Relaxed structures: Fm-3m NaCl(100) on P-43m Cu3NbSe4(110)

6 cells of NaCl(100) on 2 of Cu3NbSe4(110), with [011] along [1-10]; the film is strained by +1.3% and −4.5% in the plane and +0.8% along its normal. The learned potential PET-MAD placed the film on the substrate, for up to three pairs of terminations. DFT then relaxed up to 6 Å on each side of the interface, with the rest of the substrate held and the rest of the film rigid, and the same atoms of each slab alone.

The interface (42 Cl, 36 Cu, 42 Na, 12 Nb and 48 Se atoms), relaxed in r2SCAN+rVV10:
180
Lattice="0 7.9511 0 -11.2445 0 0 0 0 57.6" pbc="T T F"
Se -6.949 0.237 7.118
Se -1.327 0.237 7.118
Cu -8.191 2.118 7.612
Cu -2.569 2.118 7.612
Cu -11.239 0.035 9.136
Cu -5.616 0.035 9.136
Se -9.848 5.998 9.089
Se -4.226 5.998 9.089
Nb -8.432 7.944 9.088
Nb -2.81 7.944 9.088
Se -9.861 2.058 9.227
Se -4.239 2.058 9.227
Cu -8.393 1.959 11.147
Cu -2.77 1.959 11.147
Se -7.019 3.978 11.103
Se -1.397 3.978 11.103
Cu -8.485 5.951 11.085
Cu -2.863 5.951 11.085
Se -7.037 7.911 11.102
Se -1.414 7.911 11.102
Se -9.848 1.975 13.099
Se -4.226 1.975 13.099
Nb -8.433 3.976 13.099
Cu -5.622 3.976 13.099
Nb -2.811 3.976 13.099
Cu 0 3.976 13.099
Se -9.848 5.976 13.099
Se -4.226 5.976 13.099
Se -7.019 0 15.075
Se -1.397 0 15.075
Cu -8.433 1.988 15.087
Cu -2.811 1.988 15.087
Se -7.019 3.976 15.1
Se -1.397 3.976 15.1
Cu -8.433 5.963 15.087
Cu -2.811 5.963 15.087
Nb -8.433 0 17.075
Cu -5.622 0 17.075
Nb -2.811 0 17.075
Cu 0 0 17.075
Se -9.848 2 17.075
Se -4.226 2 17.075
Se -9.848 5.951 17.075
Se -4.226 5.951 17.075
Se -7.019 0 19.075
Se -1.397 0 19.075
Cu -8.433 1.988 19.063
Cu -2.811 1.988 19.063
Se -7.019 3.976 19.05
Se -1.397 3.976 19.05
Cu -8.433 5.963 19.063
Cu -2.811 5.963 19.063
Se -9.848 1.975 21.051
Se -4.226 1.975 21.051
Nb -8.433 3.976 21.051
Cu -5.622 3.976 21.051
Nb -2.811 3.976 21.051
Cu 0 3.976 21.051
Se -9.848 5.976 21.051
Se -4.226 5.976 21.051
Se -7.019 0 23.026
Se -1.397 0 23.026
Cu -8.433 1.988 23.038
Cu -2.811 1.988 23.038
Cu -8.433 5.963 23.038
Cu -2.811 5.963 23.038
Se -7.019 3.976 23.051
Se -1.397 3.976 23.051
Nb -8.433 0 25.026
Cu -5.622 0 25.026
Nb -2.811 0 25.026
Cu 0 0 25.026
Se -9.848 2 25.026
Se -4.226 2 25.026
Se -9.848 5.951 25.026
Se -4.226 5.951 25.026
Se -7.069 3.95 26.919
Se -7.024 0.013 27.028
Se -1.38 0.012 27.017
Cu -8.495 1.975 27.017
Cu -2.749 2.029 26.97
Se -1.334 4.033 26.992
Cu -2.786 5.972 27.001
Cu -8.416 5.967 27.05
Cu -5.56 3.899 28.786
Se -4.124 1.976 28.94
Se -4.281 5.967 28.93
Se -9.889 2.03 28.997
Nb -8.37 3.904 29.008
Nb -2.782 3.989 28.974
Cu -11.178 4.101 29.002
Se -9.648 6.025 29.193
Se -6.805 3.741 30.85
Se -1.398 4.141 30.957
Cu -8.122 5.701 30.996
Cu -3.181 5.717 31.011
Cl -3.924 6.486 33.017
Cl -7.769 6.551 33.08
Na -5.853 0.636 33.346
Na -5.859 4.417 33.526
Na -9.641 0.532 33.601
Na -2.054 0.546 33.554
Cl -3.957 2.494 33.637
Na -9.665 4.41 33.564
Na -2.039 4.427 33.74
Cl -0.21 6.479 33.698
Cl -0.204 2.438 33.805
Cl -7.777 2.454 33.832
Cl -5.835 0.43 36.321
Cl -5.833 4.521 36.349
Cl -2.119 0.473 36.426
Na -3.987 2.464 36.387
Cl -9.572 4.491 36.438
Na -0.215 6.462 36.435
Cl -9.569 0.46 36.472
Na -7.71 2.468 36.481
Na -0.203 2.464 36.48
Cl -2.117 4.479 36.467
Na -7.729 6.457 36.467
Na -3.954 6.462 36.486
Na -9.591 0.488 39.241
Na -5.843 0.488 39.241
Na -2.095 0.488 39.241
Cl -7.717 2.475 39.241
Cl -3.969 2.475 39.241
Cl -0.221 2.475 39.241
Na -9.591 4.463 39.241
Na -5.843 4.463 39.241
Na -2.095 4.463 39.241
Cl -7.717 6.451 39.241
Cl -3.969 6.451 39.241
Cl -0.221 6.451 39.241
Cl -9.591 0.488 42.039
Cl -5.843 0.488 42.039
Cl -2.095 0.488 42.039
Na -7.717 2.475 42.039
Na -3.969 2.475 42.039
Na -0.221 2.475 42.039
Cl -9.591 4.463 42.039
Cl -5.843 4.463 42.039
Cl -2.095 4.463 42.039
Na -7.717 6.451 42.039
Na -3.969 6.451 42.039
Na -0.221 6.451 42.039
Na -9.591 0.488 44.837
Na -5.843 0.488 44.837
Na -2.095 0.488 44.837
Cl -7.717 2.475 44.837
Cl -3.969 2.475 44.837
Cl -0.221 2.475 44.837
Na -9.591 4.463 44.837
Na -5.843 4.463 44.837
Na -2.095 4.463 44.837
Cl -7.717 6.451 44.837
Cl -3.969 6.451 44.837
Cl -0.221 6.451 44.837
Cl -9.586 0.487 47.62
Cl -5.838 0.487 47.62
Cl -2.09 0.487 47.62
Cl -9.586 4.463 47.62
Cl -5.838 4.463 47.62
Cl -2.09 4.463 47.62
Na -7.706 2.479 47.651
Na -3.958 2.479 47.651
Na -0.21 2.479 47.651
Na -7.706 6.454 47.651
Na -3.958 6.454 47.651
Na -0.21 6.454 47.651
Na -9.587 0.485 50.373
Na -5.839 0.485 50.373
Na -2.091 0.485 50.373
Na -9.587 4.461 50.373
Na -5.839 4.461 50.373
Na -2.091 4.461 50.373
Cl -7.713 2.472 50.486
Cl -3.965 2.472 50.486
Cl -0.217 2.472 50.486
Cl -7.713 6.448 50.486
Cl -3.965 6.448 50.486
Cl -0.217 6.448 50.486

The strained slab of Fm-3m NaCl(100) alone (42 Cl and 42 Na atoms), relaxed in r2SCAN+rVV10:
84
Lattice="0 7.9511 0 -11.2445 0 0 0 0 30.24" pbc="T T F"
Cl -7.706 2.473 6.676
Cl -3.955 2.472 6.683
Cl -0.207 2.47 6.68
Cl -7.702 6.447 6.676
Cl -3.954 6.448 6.676
Cl -0.206 6.446 6.68
Na -9.575 0.484 6.793
Na -5.829 0.487 6.791
Na -2.08 0.485 6.792
Na -9.577 4.459 6.79
Na -5.83 4.458 6.792
Na -2.079 4.46 6.793
Cl -9.58 0.483 9.537
Cl -5.836 0.482 9.537
Cl -2.083 0.486 9.537
Na -7.707 2.471 9.498
Na -3.961 2.472 9.5
Na -0.21 2.474 9.5
Cl -9.578 4.462 9.535
Cl -5.834 4.459 9.537
Cl -2.084 4.46 9.537
Na -7.712 6.442 9.497
Na -3.954 6.449 9.496
Na -0.209 6.447 9.498
Na -9.583 0.486 12.32
Na -5.835 0.486 12.32
Na -2.087 0.486 12.32
Cl -7.709 2.474 12.32
Cl -3.961 2.474 12.32
Cl -0.213 2.474 12.32
Na -9.583 4.462 12.32
Na -5.835 4.462 12.32
Na -2.087 4.462 12.32
Cl -7.709 6.45 12.32
Cl -3.961 6.45 12.32
Cl -0.213 6.45 12.32
Cl -9.583 0.486 15.117
Cl -5.835 0.486 15.117
Cl -2.087 0.486 15.117
Na -7.709 2.474 15.117
Na -3.961 2.474 15.117
Na -0.213 2.474 15.117
Cl -9.583 4.462 15.117
Cl -5.835 4.462 15.117
Cl -2.087 4.462 15.117
Na -7.709 6.45 15.117
Na -3.961 6.45 15.117
Na -0.213 6.45 15.117
Na -9.583 0.486 17.915
Na -5.835 0.486 17.915
Na -2.087 0.486 17.915
Cl -7.709 2.474 17.915
Cl -3.961 2.474 17.915
Cl -0.213 2.474 17.915
Na -9.583 4.462 17.915
Na -5.835 4.462 17.915
Na -2.087 4.462 17.915
Cl -7.709 6.45 17.915
Cl -3.961 6.45 17.915
Cl -0.213 6.45 17.915
Cl -9.579 0.486 20.699
Cl -5.83 0.486 20.699
Cl -2.082 0.486 20.699
Na -7.698 2.478 20.729
Na -3.95 2.478 20.729
Na -0.202 2.478 20.729
Cl -9.579 4.461 20.699
Cl -5.83 4.461 20.699
Cl -2.082 4.461 20.699
Na -7.698 6.453 20.729
Na -3.95 6.453 20.729
Na -0.202 6.453 20.729
Na -9.579 0.484 23.452
Na -5.831 0.484 23.452
Na -2.083 0.484 23.452
Na -9.579 4.46 23.452
Na -5.831 4.46 23.452
Na -2.083 4.46 23.452
Cl -7.706 2.471 23.564
Cl -3.957 2.471 23.564
Cl -0.209 2.471 23.564
Cl -7.706 6.446 23.564
Cl -3.957 6.446 23.564
Cl -0.209 6.446 23.564
